Relaxed structures from a DFT study of Al substituting for Co at the coincidence interface of CoAl(110) with Si-terminated 3C-SiC(111)

They can include metastable forms and reference structures, such as a clean host or a free molecule. Learned potentials proposed many of the starting structures, and made any amorphous part.

A periodic cell (Al57C44Co55Si44), relaxed in r2SCAN with the first 38 atoms held:
200
Lattice="0 7.9847 0 -11.2921 0 0 0.1708 -0.1294 24.3483" pbc="T T T"
Si 0.105 0.045 20.865
Si -2.944 0.818 20.909
Si -6.07 1.523 20.889
Si -9.134 2.209 20.886
Si -0.865 2.932 20.891
Si -3.974 3.649 20.881
Si -7.078 4.422 20.903
Si -10.122 5.13 20.873
Si -1.914 5.816 20.918
Si -8.123 7.303 20.899
Si -5.025 6.6 21.01
C -8.781 3.946 21.422
C -7.77 1.037 21.523
C -10.834 1.752 21.477
C -2.584 2.525 21.512
C -5.688 3.203 21.549
C -0.515 4.695 21.541
C -9.86 6.859 21.543
C -1.639 7.537 21.529
C -4.68 0.401 21.557
C -6.773 6.158 21.57
C -3.655 5.357 21.682
Al -9.372 -0.124 23.339
Co -5.13 1.89 23.32
Co -10.761 5.861 23.276
Co -2.365 6.054 23.301
Al -6.524 7.85 23.35
Al -3.747 -0.022 23.426
Al -0.927 0.012 23.413
Co -7.895 1.794 23.425
Al -9.284 3.845 23.379
Al -6.412 3.842 23.447
Al -0.85 3.897 23.417
Al -3.637 3.96 23.441
Co -7.697 5.817 23.408
Co -10.766 1.88 23.47
Co -2.351 2.011 23.466
Co -5.023 5.9 23.478
Co -10.919 0.029 1.03
Co -8.105 0.018 1.037
Co -5.293 0.064 1.041
Co -2.463 0.083 1.048
Al -9.505 2.025 1.018
Al -6.679 2.023 1.024
Al -3.879 2.06 1.038
Al -1.048 2.064 1.037
Co -8.081 4.004 1.026
Co -10.915 4.052 1.026
Al -9.495 6.018 0.953
Al -6.664 6.025 1.048
Al -3.851 6.065 1.048
Al -1.043 6.063 0.972
Co -5.247 4.021 1.065
Co -2.443 4.091 1.066
Al -9.514 0.052 3.01
Al -6.699 0.058 3.025
Al -3.872 0.07 3.031
Al -1.04 0.064 3.016
Co -10.924 2.06 3.025
Co -8.106 2.052 3.029
Co -5.281 2.056 3.037
Co -2.453 2.065 3.037
Al -6.691 4.046 3.026
Al -9.51 4.053 3.01
Al -3.861 4.061 3.038
Al -1.036 4.067 3.021
Co -10.918 6.049 3
Co -8.105 6.038 3.016
Co -5.279 6.052 3.035
Co -2.45 6.066 3.022
Co -10.929 0.075 5.008
Co -8.111 0.075 5.014
Co -5.287 0.076 5.021
Co -2.46 0.077 5.018
Al -9.52 2.072 5.017
Al -6.698 2.071 5.025
Al -3.873 2.071 5.029
Al -1.05 2.073 5.021
Co -10.928 4.07 5.009
Co -8.109 4.067 5.017
Co -5.287 4.067 5.02
Co -2.459 4.068 5.017
Al -9.519 6.063 5.004
Al -6.698 6.062 5.015
Al -3.874 6.065 5.014
Al -1.044 6.066 5.006
Al -9.532 0.098 7.009
Al -6.701 0.091 7.008
Al -3.878 0.088 7.011
Al -1.053 0.093 7.007
Co -10.94 2.088 7.003
Co -8.116 2.092 7.015
Co -5.291 2.085 7.024
Co -2.47 2.079 7.03
Al -9.531 4.082 7.008
Al -6.706 4.082 7.014
Al -3.883 4.072 7.007
Al -1.05 4.072 7.005
Co -10.932 6.08 6.995
Co -8.111 6.082 6.998
Co -5.29 6.072 7.007
Co -2.473 6.07 6.984
Al -1.059 6.085 8.943
Co -10.952 0.106 9.01
Co -8.114 0.119 8.968
Co -5.289 0.092 8.973
Co -2.473 0.079 8.991
Al -9.56 2.11 9.017
Al -6.706 2.101 9.04
Al -1.071 2.085 9.047
Co -10.943 4.113 9.009
Co -8.136 4.119 8.992
Co -5.295 4.086 8.99
Co -2.478 4.071 8.967
Al -9.511 6.11 8.991
Al -6.715 6.098 9.031
Al -3.867 6.081 9.021
Al -3.88 2.077 9.077
Al -1.157 3.999 10.942
Al -3.912 0.015 11.006
Al -6.696 0.1 10.978
Al -9.48 0.207 10.966
Al -1.139 0.18 11.005
Co -8.202 2.129 10.989
Al -9.497 4.047 11.018
Al -6.724 4.12 10.955
Al -3.9 4.157 10.955
Co -2.286 6.044 10.962
Co -5.272 6.096 10.976
Co -11.033 2.139 11.092
Co -5.335 2.068 11.067
Co -8.155 6.185 11.054
Co -2.587 2.034 11.242
Al -10.951 6.127 11.213
Si -8.996 2.047 13.219
Si -1.944 5.713 13.243
Si -4.992 6.373 13.249
Si -5.955 1.353 13.285
Si -0.837 2.74 13.299
Si -8.04 7.044 13.308
Si -2.879 0.642 13.373
Si -3.943 3.444 13.4
Si -7.028 4.266 13.433
Si -10.109 4.941 13.428
Si -11.092 7.828 13.402
C -4.611 0.128 13.946
C -7.678 0.822 13.929
C -10.738 1.588 13.946
C -0.565 4.491 13.95
C -2.551 2.326 14.038
C -5.669 3.05 14.025
C -8.738 3.756 14.002
C -3.618 5.205 13.967
C -9.751 6.653 14.044
C -1.546 7.409 13.986
C -6.668 5.958 14.056
Si -7.701 0.878 15.841
Si -4.629 0.161 15.855
Si -10.78 1.625 15.853
Si -2.573 2.35 15.907
Si -5.665 3.076 15.904
Si -8.745 3.792 15.884
Si -0.554 4.521 15.851
Si -3.615 5.245 15.863
Si -6.679 5.981 15.908
Si -9.766 6.691 15.907
Si -1.559 7.431 15.878
C -9.427 0.438 16.485
C -1.209 1.169 16.495
C -4.298 1.886 16.502
C -7.384 2.606 16.493
C -10.47 3.349 16.48
C -2.256 4.074 16.507
C -5.321 4.799 16.529
C -8.4 5.512 16.52
C -0.209 6.238 16.494
C -3.277 6.968 16.504
C -6.341 7.7 16.519
Si -9.447 0.475 18.37
Si -1.227 1.203 18.38
Si -4.31 1.915 18.389
Si -7.393 2.641 18.379
Si -10.468 3.376 18.369
Si -2.253 4.098 18.384
Si -5.328 4.833 18.409
Si -8.415 5.545 18.393
Si -0.218 6.267 18.378
Si -3.289 7 18.407
Si -6.359 7.73 18.41
C 0.116 0.008 18.986
C -2.944 0.743 19.012
C -6.03 1.468 19.011
C -9.108 2.189 18.985
C -0.888 2.933 18.998
C -3.97 3.647 19.012
C -7.039 4.366 19.017
C -10.139 5.104 18.991
C -1.937 5.809 19.029
C -8.093 7.274 19.015
C -4.998 6.548 19.084

A periodic cell (Al57C44Co55Si44), relaxed in r2SCAN with the first 38 atoms held:
200
Lattice="0 7.9847 0 -11.2921 0 0 0.1708 -0.1294 24.3483" pbc="T T T"
Si 0.105 0.045 20.865
Si -2.944 0.818 20.909
Si -6.07 1.523 20.889
Si -9.134 2.209 20.886
Si -0.865 2.932 20.891
Si -3.974 3.649 20.881
Si -7.078 4.422 20.903
Si -10.122 5.13 20.873
Si -1.914 5.816 20.918
Si -8.123 7.303 20.899
Si -5.025 6.6 21.01
C -8.781 3.946 21.422
C -7.77 1.037 21.523
C -10.834 1.752 21.477
C -2.584 2.525 21.512
C -5.688 3.203 21.549
C -0.515 4.695 21.541
C -9.86 6.859 21.543
C -1.639 7.537 21.529
C -4.68 0.401 21.557
C -6.773 6.158 21.57
C -3.655 5.357 21.682
Al -9.372 -0.124 23.339
Co -5.13 1.89 23.32
Co -10.761 5.861 23.276
Co -2.365 6.054 23.301
Al -6.524 7.85 23.35
Al -3.747 -0.022 23.426
Al -0.927 0.012 23.413
Co -7.895 1.794 23.425
Al -9.284 3.845 23.379
Al -6.412 3.842 23.447
Al -0.85 3.897 23.417
Al -3.637 3.96 23.441
Co -7.697 5.817 23.408
Co -10.766 1.88 23.47
Co -2.351 2.011 23.466
Co -5.023 5.9 23.478
Co -10.918 0.038 1.032
Co -8.105 0.027 1.038
Co -5.293 0.073 1.042
Co -2.463 0.091 1.049
Al -9.505 2.033 1.019
Al -6.679 2.032 1.025
Al -3.879 2.069 1.039
Al -1.049 2.072 1.038
Co -8.081 4.013 1.027
Co -10.915 4.061 1.026
Al -9.495 6.026 0.955
Al -3.851 6.074 1.05
Al -1.042 6.071 0.973
Co -5.247 4.031 1.067
Co -2.444 4.1 1.067
Al -6.664 6.034 1.05
Al -9.514 0.068 3.012
Al -6.698 0.074 3.028
Al -3.871 0.087 3.034
Al -1.039 0.08 3.018
Co -10.923 2.077 3.025
Co -8.106 2.069 3.03
Co -5.28 2.073 3.038
Co -2.452 2.082 3.038
Al -9.51 4.07 3.012
Al -6.691 4.063 3.029
Al -3.86 4.078 3.041
Al -1.036 4.084 3.022
Co -10.918 6.065 3.004
Co -8.105 6.055 3.02
Co -5.278 6.069 3.039
Co -2.449 6.083 3.026
Co -10.928 0.099 5.013
Co -8.112 0.099 5.018
Co -5.286 0.102 5.026
Co -2.457 0.1 5.022
Al -9.524 2.096 5.017
Al -6.698 2.096 5.024
Al -3.871 2.096 5.03
Al -1.045 2.096 5.019
Co -10.929 4.093 5.015
Co -8.111 4.093 5.019
Co -5.285 4.091 5.026
Co -2.455 4.092 5.022
Al -9.52 6.087 5.011
Al -6.702 6.088 5.019
Al -3.868 6.09 5.021
Al -1.042 6.089 5.012
Al -9.53 0.123 7.011
Al -6.7 0.123 7.013
Al -3.878 0.117 7.017
Al -1.049 0.118 7.01
Co -10.942 2.116 7.019
Co -8.127 2.124 7
Co -5.291 2.12 7.027
Co -2.453 2.108 7.019
Al -9.533 4.117 7.008
Al -6.703 4.117 7.016
Al -3.877 4.108 7.015
Al -1.053 4.107 7.012
Co -10.934 6.112 7.009
Co -8.117 6.115 7.016
Co -5.29 6.109 7.005
Co -2.459 6.102 7.004
Co -2.454 0.118 8.988
Co -10.95 0.15 9.003
Co -8.123 0.159 8.976
Co -5.295 0.167 9.017
Al -9.567 2.144 9.027
Al -6.753 2.143 8.989
Al -3.834 2.117 9.004
Co -10.953 4.134 8.994
Co -5.29 4.11 9.02
Co -2.465 4.103 8.99
Co -8.142 4.154 8.981
Al -9.541 6.144 9.045
Al -6.714 6.144 9.019
Al -3.871 6.117 8.992
Al -1.022 6.12 9.02
Al -1.076 2.126 9.084
Al -6.791 4.26 10.936
Al -3.814 -0.034 10.979
Al -6.757 0.079 11.01
Al -1.08 0.119 11.005
Al -9.524 0.184 10.97
Co -8.218 2.165 10.973
Al -9.549 4.139 10.975
Al -1.055 4.145 11.002
Al -3.826 4.282 10.982
Co -2.352 6.083 10.957
Co -5.264 6.15 10.971
Co -11.057 2.159 11.105
Co -10.883 6.173 11.123
Co -8.156 6.212 11.058
Al -5.282 2.144 11.183
Co -2.664 2.059 11.247
Si -9.024 2.041 13.205
Si -1.944 5.714 13.221
Si -0.823 2.724 13.288
Si -10.161 5.019 13.318
Si -4.991 6.347 13.255
Si -8.046 7.014 13.318
Si -2.888 0.627 13.38
Si -5.978 1.247 13.438
Si -3.903 3.455 13.425
Si -7.04 4.215 13.402
Si -11.099 7.771 13.367
C -10.747 1.547 13.929
C -0.571 4.487 13.927
C -4.599 0.084 13.993
C -7.713 0.797 13.96
C -2.537 2.311 14.042
C -5.653 3.003 13.996
C -8.779 3.767 13.95
C -3.614 5.204 13.984
C -6.669 5.915 14.044
C -1.552 7.398 13.982
C -9.751 6.659 14.059
Si -10.784 1.606 15.843
Si -8.764 3.791 15.844
Si -0.555 4.511 15.832
Si -4.622 0.138 15.887
Si -7.719 0.863 15.861
Si -2.567 2.337 15.91
Si -5.66 3.057 15.896
Si -3.611 5.237 15.872
Si -6.682 5.958 15.901
Si -9.768 6.683 15.911
Si -1.56 7.419 15.877
C -9.436 0.427 16.498
C -1.209 1.155 16.497
C -4.295 1.872 16.506
C -7.391 2.603 16.47
C -10.476 3.336 16.463
C -2.254 4.063 16.505
C -5.32 4.781 16.523
C -8.405 5.498 16.513
C -0.211 6.226 16.491
C -3.271 6.953 16.523
C -6.347 7.682 16.522
Si -9.451 0.468 18.376
Si -1.227 1.196 18.381
Si -4.31 1.909 18.392
Si -7.397 2.639 18.369
Si -10.47 3.369 18.358
Si -2.251 4.091 18.383
Si -5.329 4.823 18.407
Si -8.417 5.537 18.388
Si -0.219 6.258 18.376
Si -3.285 6.991 18.417
Si -6.362 7.72 18.412
C 0.114 0 18.988
C -2.945 0.737 19.015
C -6.033 1.463 19.005
C -9.11 2.185 18.982
C -0.887 2.926 18.996
C -3.97 3.641 19.012
C -7.04 4.361 19.015
C -10.14 5.096 18.988
C -1.935 5.8 19.032
C -8.096 7.266 19.015
C -4.998 6.54 19.084

A periodic cell (Al57C44Co55Si44), relaxed in r2SCAN with the first 38 atoms held:
200
Lattice="0 7.9847 0 -11.2921 0 0 0.1708 -0.1294 24.3483" pbc="T T T"
Si 0.105 0.045 20.865
Si -2.944 0.818 20.909
Si -6.07 1.523 20.889
Si -9.134 2.209 20.886
Si -0.865 2.932 20.891
Si -3.974 3.649 20.881
Si -7.078 4.422 20.903
Si -10.122 5.13 20.873
Si -1.914 5.816 20.918
Si -8.123 7.303 20.899
Si -5.025 6.6 21.01
C -8.781 3.946 21.422
C -7.77 1.037 21.523
C -10.834 1.752 21.477
C -2.584 2.525 21.512
C -5.688 3.203 21.549
C -0.515 4.695 21.541
C -9.86 6.859 21.543
C -1.639 7.537 21.529
C -4.68 0.401 21.557
C -6.773 6.158 21.57
C -3.655 5.357 21.682
Al -9.372 -0.124 23.339
Co -5.13 1.89 23.32
Co -10.761 5.861 23.276
Co -2.365 6.054 23.301
Al -6.524 7.85 23.35
Al -3.747 -0.022 23.426
Al -0.927 0.012 23.413
Co -7.895 1.794 23.425
Al -9.284 3.845 23.379
Al -6.412 3.842 23.447
Al -0.85 3.897 23.417
Al -3.637 3.96 23.441
Co -7.697 5.817 23.408
Co -10.766 1.88 23.47
Co -2.351 2.011 23.466
Co -5.023 5.9 23.478
Co -10.891 0.021 1.03
Co -8.077 0.009 1.037
Co -5.267 0.055 1.042
Co -2.436 0.074 1.047
Al -9.481 2.016 1.016
Al -6.653 2.015 1.021
Al -3.852 2.052 1.04
Al -1.023 2.056 1.037
Co -10.889 4.045 1.025
Co -8.056 3.996 1.026
Al -9.469 6.01 0.954
Al -6.638 6.016 1.048
Al -3.823 6.057 1.046
Al -1.015 6.055 0.973
Co -5.221 4.012 1.063
Co -2.416 4.082 1.065
Al -9.462 0.037 3.01
Al -6.646 0.042 3.024
Al -0.985 0.048 3.015
Al -3.817 0.054 3.029
Co -10.871 2.045 3.023
Co -8.054 2.037 3.024
Co -5.226 2.04 3.033
Co -2.397 2.05 3.035
Al -9.459 4.037 3.01
Al -6.638 4.031 3.025
Al -3.806 4.047 3.036
Al -0.983 4.053 3.02
Co -10.864 6.034 3.002
Co -8.052 6.022 3.019
Co -5.224 6.036 3.034
Co -2.394 6.051 3.022
Co -10.852 0.054 5.012
Co -8.034 0.054 5.013
Co -5.203 0.053 5.017
Co -2.376 0.052 5.016
Al -6.617 2.05 5.013
Al -9.446 2.051 5.013
Al -3.782 2.051 5.017
Al -0.974 2.051 5.018
Co -10.851 4.047 5.016
Co -8.033 4.044 5.017
Co -5.202 4.046 5.018
Co -2.375 4.049 5.018
Al -9.444 6.041 5.008
Al -6.621 6.04 5.012
Al -3.788 6.043 5.015
Al -0.962 6.044 5.008
Al -9.422 0.062 7.006
Al -6.598 0.06 6.997
Al -3.762 0.062 7.001
Al -0.952 0.063 7.01
Co -10.852 2.057 7.004
Co -8.012 2.065 6.998
Co -5.164 2.06 6.986
Co -2.358 2.052 7.032
Al -3.764 4.046 7.011
Al -0.952 4.048 7.016
Al -9.424 4.062 7.012
Al -6.6 4.061 7.003
Co -5.183 6.045 7.003
Co -2.354 6.043 7
Co -10.833 6.053 7.014
Co -8.013 6.054 7.004
Al -9.452 2.077 8.934
Al -6.517 2.068 8.911
Co -10.825 0.078 9.001
Co -7.982 0.12 9.006
Co -5.148 0.072 8.953
Co -2.337 0.068 8.99
Co -2.336 4.021 8.999
Co -10.83 4.06 9.005
Co -7.991 4.059 9.029
Co -5.161 4.054 8.987
Al -3.732 6.049 8.991
Al -9.405 6.073 9.02
Al -6.59 6.067 9.002
Al -0.924 6.051 9.024
Al -3.747 2.055 9.088
Al -0.935 2.057 9.115
Al -6.457 -0.054 10.944
Al -9.45 -0.028 10.945
Co -5.093 6.084 10.945
Al -3.736 0.035 10.982
Al -0.95 0.062 10.998
Al -7.92 2.115 11.024
Al -3.748 4.091 10.978
Al -0.94 4.059 11.024
Al -9.44 4.217 10.96
Al -6.489 4.228 10.985
Co -2.293 6.02 10.955
Co -5.357 2.041 11.052
Co -10.449 2.084 11.112
Co -10.835 6.072 11.106
Co -8 6.149 11.079
Co -2.322 2.025 11.254
Si -2.02 5.715 13.225
Si -5.04 6.369 13.237
Si -6.016 1.372 13.29
Si -9.245 2.074 13.321
Si -0.994 2.729 13.325
Si -10.25 5.037 13.316
Si -8.103 7.065 13.306
Si -2.932 0.65 13.375
Si -4.031 3.459 13.425
Si -7.133 4.263 13.406
Si -11.186 7.795 13.399
C -4.686 0.131 13.941
C -7.789 0.874 13.88
C -0.648 4.494 13.929
C -10.912 1.567 13.995
C -5.756 3.065 14.037
C -8.871 3.797 13.956
C -3.686 5.212 13.98
C -6.737 5.962 14.034
C -9.813 6.686 14.044
C -1.627 7.397 14.001
C -2.67 2.329 14.088
Si -7.775 0.904 15.827
Si -0.612 4.524 15.839
Si -4.689 0.171 15.852
Si -10.869 1.622 15.885
Si -2.647 2.354 15.936
Si -5.729 3.088 15.909
Si -8.824 3.814 15.86
Si -3.67 5.252 15.868
Si -6.737 5.986 15.893
Si -9.822 6.704 15.904
Si -1.621 7.429 15.885
C -9.487 0.45 16.486
C -1.282 1.166 16.521
C -4.368 1.891 16.518
C -7.453 2.626 16.477
C -10.531 3.353 16.478
C -2.308 4.082 16.513
C -5.377 4.809 16.528
C -8.457 5.521 16.509
C -0.26 6.241 16.49
C -3.337 6.975 16.51
C -6.409 7.714 16.496
Si -9.48 0.48 18.372
Si -1.266 1.204 18.394
Si -4.35 1.919 18.397
Si -7.434 2.65 18.373
Si -10.503 3.381 18.368
Si -2.285 4.104 18.387
Si -5.363 4.839 18.407
Si -8.448 5.549 18.387
Si -0.249 6.268 18.377
Si -3.324 7.005 18.409
Si -6.398 7.737 18.4
C 0.088 0.009 18.987
C -2.979 0.745 19.019
C -6.067 1.473 19.007
C -9.14 2.194 18.985
C -0.918 2.936 19.001
C -4.001 3.652 19.013
C -7.07 4.371 19.014
C -10.167 5.106 18.99
C -1.965 5.814 19.03
C -8.124 7.277 19.011
C -5.031 6.555 19.079

A periodic cell (Al57C44Co55Si44), relaxed in r2SCAN with the first 38 atoms held:
200
Lattice="0 7.9847 0 -11.2921 0 0 0.1708 -0.1294 24.3483" pbc="T T T"
Si 0.105 0.045 20.865
Si -2.944 0.818 20.909
Si -6.07 1.523 20.889
Si -9.134 2.209 20.886
Si -0.865 2.932 20.891
Si -3.974 3.649 20.881
Si -7.078 4.422 20.903
Si -10.122 5.13 20.873
Si -1.914 5.816 20.918
Si -8.123 7.303 20.899
Si -5.025 6.6 21.01
C -8.781 3.946 21.422
C -7.77 1.037 21.523
C -10.834 1.752 21.477
C -2.584 2.525 21.512
C -5.688 3.203 21.549
C -0.515 4.695 21.541
C -9.86 6.859 21.543
C -1.639 7.537 21.529
C -4.68 0.401 21.557
C -6.773 6.158 21.57
C -3.655 5.357 21.682
Al -9.372 -0.124 23.339
Co -5.13 1.89 23.32
Co -10.761 5.861 23.276
Co -2.365 6.054 23.301
Al -6.524 7.85 23.35
Al -3.747 -0.022 23.426
Al -0.927 0.012 23.413
Co -7.895 1.794 23.425
Al -9.284 3.845 23.379
Al -6.412 3.842 23.447
Al -0.85 3.897 23.417
Al -3.637 3.96 23.441
Co -7.697 5.817 23.408
Co -10.766 1.88 23.47
Co -2.351 2.011 23.466
Co -5.023 5.9 23.478
Co -10.915 0.009 1.03
Co -8.101 -0.003 1.036
Co -5.29 0.044 1.042
Co -2.459 0.063 1.047
Al -9.501 2.005 1.019
Al -6.676 2.003 1.024
Al -3.875 2.04 1.042
Al -1.045 2.044 1.04
Co -10.912 4.033 1.028
Co -8.079 3.985 1.028
Al -9.493 5.999 0.956
Al -1.04 6.044 0.975
Co -5.243 4 1.066
Co -2.439 4.07 1.069
Al -6.66 6.003 1.05
Al -3.847 6.045 1.05
Al -9.504 0.014 3.008
Al -6.696 0.019 3.023
Al -3.864 0.033 3.032
Al -1.032 0.027 3.018
Co -10.916 2.022 3.029
Co -8.1 2.015 3.031
Co -5.274 2.018 3.04
Co -2.445 2.025 3.041
Al -9.505 4.014 3.013
Al -6.683 4.007 3.029
Al -3.853 4.023 3.041
Al -1.029 4.03 3.024
Co -10.911 6.012 3.006
Co -8.099 5.998 3.02
Co -5.272 6.013 3.04
Co -2.442 6.033 3.027
Co -10.907 0.021 5.001
Co -8.103 0.018 5.018
Co -5.289 0.019 5.01
Co -2.447 0.022 5.024
Al -9.511 2.016 5.024
Al -6.69 2.015 5.027
Al -3.857 2.02 5.035
Al -1.042 2.021 5.031
Co -10.919 4.012 5.022
Co -8.102 4.01 5.02
Co -5.275 4.011 5.027
Co -2.445 4.015 5.013
Al -9.509 6.006 5.014
Al -6.694 6.005 5.021
Al -3.855 6.005 5.025
Al -1.036 6.006 5.018
Al -9.515 0.017 7.023
Al -6.693 0.017 7.02
Al -3.911 0.013 6.953
Al -0.993 0.013 6.957
Co -10.925 2.011 7.033
Co -8.106 2.014 7.017
Co -5.281 2.015 7.027
Al -9.512 4.01 7.013
Al -6.699 4.008 7.012
Al -3.855 4 7.011
Al -1.044 4.002 7.013
Co -10.914 6.004 7.016
Co -8.105 6.009 7.018
Co -5.285 5.996 7.013
Co -2.448 6.021 7.035
Co -2.451 1.983 7.072
Co -10.969 0.014 9.024
Co -8.106 0.024 8.982
Co -5.24 0.015 8.984
Al -9.536 2.002 9.04
Al -6.711 1.998 9.04
Co -10.894 4.001 9.003
Co -8.115 4.023 8.989
Co -5.313 3.992 8.994
Co -2.445 3.983 8.993
Al -3.929 5.915 9.026
Al -0.953 5.918 9.037
Al -6.708 6.018 9.042
Al -2.457 -0.035 9.06
Al -3.911 2.064 9.083
Al -1.001 2.067 9.106
Al -9.493 6.019 9.062
Co -2.39 5.978 10.937
Al -9.492 0.021 10.977
Al -6.7 0.024 10.972
Co -8.224 2.021 10.998
Al -9.5 4.003 10.996
Al -6.715 3.986 10.951
Al -3.872 4.035 10.965
Al -1.051 4.037 11.013
Co -5.279 5.999 11.011
Al -3.978 -0.057 11.141
Co -5.336 1.982 11.053
Co -10.835 5.995 11.097
Co -8.063 6.057 11.122
Al -1.015 -0.057 11.153
Co -2.499 1.894 11.229
Co -11.015 2.019 11.152
Si -9.018 2.084 13.213
Si -1.954 5.732 13.219
Si -5.966 1.399 13.269
Si -0.829 2.766 13.32
Si -10.172 5.067 13.3
Si -4.997 6.391 13.286
Si -8.03 7.085 13.337
Si -2.87 0.673 13.378
Si -3.967 3.505 13.413
Si -7.066 4.342 13.405
Si -11.087 7.85 13.422
C -4.615 0.163 13.94
C -7.681 0.868 13.929
C -8.79 3.825 13.943
C -0.572 4.53 13.936
C -10.745 1.612 13.964
C -2.563 2.366 14.02
C -5.699 3.103 14.008
C -3.623 5.247 13.994
C -9.745 6.711 14.05
C -1.548 7.429 13.979
C -6.673 6.002 14.08
Si -7.708 0.911 15.841
Si -8.77 3.831 15.845
Si -0.557 4.548 15.838
Si -4.635 0.189 15.855
Si -10.784 1.65 15.862
Si -2.581 2.379 15.898
Si -5.684 3.112 15.891
Si -3.619 5.275 15.876
Si -6.685 6.009 15.923
Si -9.767 6.723 15.91
Si -1.563 7.452 15.876
C -9.43 0.465 16.492
C -1.217 1.192 16.491
C -4.309 1.917 16.49
C -7.402 2.643 16.476
C -10.478 3.376 16.474
C -2.258 4.099 16.504
C -5.327 4.825 16.536
C -8.409 5.536 16.517
C -0.211 6.262 16.49
C -3.281 6.997 16.508
C -6.346 7.73 16.522
Si -9.449 0.49 18.373
Si -1.232 1.218 18.378
Si -4.316 1.933 18.383
Si -7.402 2.662 18.369
Si -10.471 3.392 18.365
Si -2.254 4.112 18.382
Si -5.332 4.847 18.412
Si -8.42 5.559 18.391
Si -0.22 6.281 18.376
Si -3.291 7.017 18.409
Si -6.362 7.748 18.411
C 0.112 0.021 18.984
C -2.949 0.758 19.011
C -6.036 1.486 19.006
C -9.112 2.204 18.985
C -0.89 2.945 18.997
C -3.972 3.66 19.012
C -7.044 4.38 19.017
C -10.143 5.117 18.991
C -1.939 5.822 19.028
C -8.096 7.286 19.015
C -5 6.562 19.085
